Relaxed structures from a DFT study of Ti on Ta's site in TaC (Fm-3m)

They can include metastable forms and reference structures, such as a clean host or a free molecule. Learned potentials proposed many of the starting structures, and made any amorphous part.

A periodic cell (C64Ta63Ti), relaxed in PBEsol:
128
Lattice="0 8.8778 8.8778 8.8778 0 8.8778 8.8778 8.8778 0" pbc="T T T"
C 2.218 2.221 2.22
Ta 4.439 2.221 2.22
C 4.437 4.44 2.218
Ta 6.656 4.438 2.22
C 6.656 6.659 2.22
Ta 8.876 6.673 2.206
C 8.875 8.879 2.201
Ta 11.082 8.879 2.207
Ta 4.437 0.001 4.438
C 4.437 2.22 4.438
Ta 6.656 2.221 4.436
C 2.216 4.44 4.438
Ta 4.436 4.44 4.438
C 6.657 4.44 4.439
Ta 8.876 4.44 4.438
C 4.437 6.661 4.438
Ta 6.656 6.66 4.44
C 8.876 6.661 4.434
Ta 11.095 6.66 4.44
C 6.657 8.879 4.434
Ta 8.876 8.879 4.444
C 11.094 8.879 4.434
C 8.876 11.098 4.434
Ta 11.095 11.099 4.441
Ta 6.668 0.001 6.671
C 6.656 2.221 6.657
Ta 8.876 2.208 6.671
C 4.437 4.44 6.659
Ta 6.657 4.443 6.657
C 8.876 4.436 6.659
Ta 11.094 4.442 6.659
C 2.218 6.659 6.657
Ta 4.439 6.66 6.658
C 6.657 6.66 6.658
Ta 8.875 6.66 6.657
C 11.095 6.66 6.658
Ta 13.313 6.66 6.658
C 4.433 8.879 6.659
Ta 6.656 8.879 6.658
C 8.876 8.879 6.658
Ta 11.096 8.88 6.657
C 13.319 8.879 6.659
C 6.657 11.098 6.658
Ta 8.876 11.099 6.658
C 11.095 11.098 6.658
Ta 13.312 11.099 6.657
C 8.876 13.322 6.659
Ta 11.095 13.316 6.658
Ti 8.876 0.001 8.877
Ta 6.669 2.208 8.877
C 8.875 2.203 8.877
Ta 11.082 2.209 8.877
Ta 4.437 4.44 8.877
C 6.657 4.436 8.877
Ta 8.876 4.446 8.878
C 11.094 4.436 8.877
Ta 13.315 4.44 8.877
Ta 2.205 6.672 8.878
C 4.433 6.661 8.877
Ta 6.656 6.66 8.877
C 8.876 6.661 8.878
Ta 11.096 6.659 8.877
C 13.319 6.661 8.877
Ta 15.546 6.673 8.877
C 2.199 8.879 8.877
Ta 4.442 8.879 8.878
C 6.657 8.879 8.878
Ta 8.876 8.879 8.876
C 11.094 8.879 8.877
Ta 13.309 8.88 8.878
C 15.552 8.879 8.877
C 4.433 11.098 8.877
Ta 6.656 11.099 8.877
C 8.876 11.098 8.878
Ta 11.096 11.1 8.877
C 13.319 11.098 8.877
C 6.657 13.322 8.877
Ta 8.875 13.314 8.878
C 11.094 13.322 8.877
C 8.875 15.556 8.877
Ta 8.875 2.208 11.083
Ta 6.656 4.442 11.097
C 8.876 4.436 11.096
Ta 11.096 4.443 11.096
Ta 4.438 6.66 11.096
C 6.657 6.66 11.096
Ta 8.876 6.659 11.098
C 11.094 6.66 11.096
Ta 13.312 6.66 11.096
C 4.433 8.879 11.096
Ta 6.656 8.88 11.097
C 8.876 8.879 11.096
Ta 11.096 8.879 11.098
C 13.319 8.879 11.096
Ta 15.547 8.88 11.083
C 6.657 11.098 11.096
Ta 8.875 11.099 11.097
C 11.094 11.098 11.096
Ta 13.313 11.099 11.097
C 15.534 11.099 11.097
C 8.876 13.322 11.096
Ta 11.096 13.317 11.096
C 13.315 13.318 11.096
C 11.096 15.537 11.097
Ta 8.876 4.44 13.316
Ta 6.656 6.659 13.314
C 8.876 6.661 13.32
Ta 11.096 6.66 13.314
C 6.657 8.879 13.32
Ta 8.875 8.88 13.311
C 11.094 8.879 13.32
Ta 13.314 8.879 13.316
C 8.876 11.098 13.321
Ta 11.095 11.098 13.314
C 13.315 11.098 13.316
Ta 15.534 11.099 13.319
C 11.094 13.318 13.316
Ta 13.315 13.319 13.317
C 15.535 13.318 13.316
C 13.314 15.539 13.316
Ta 8.875 6.672 15.548
Ta 11.083 8.88 15.548
C 11.096 11.099 15.535
Ta 13.316 11.099 15.535
C 13.314 13.318 15.537
Ta 15.534 13.317 15.535
C 15.533 15.537 15.535
C 8.876 8.879 15.554
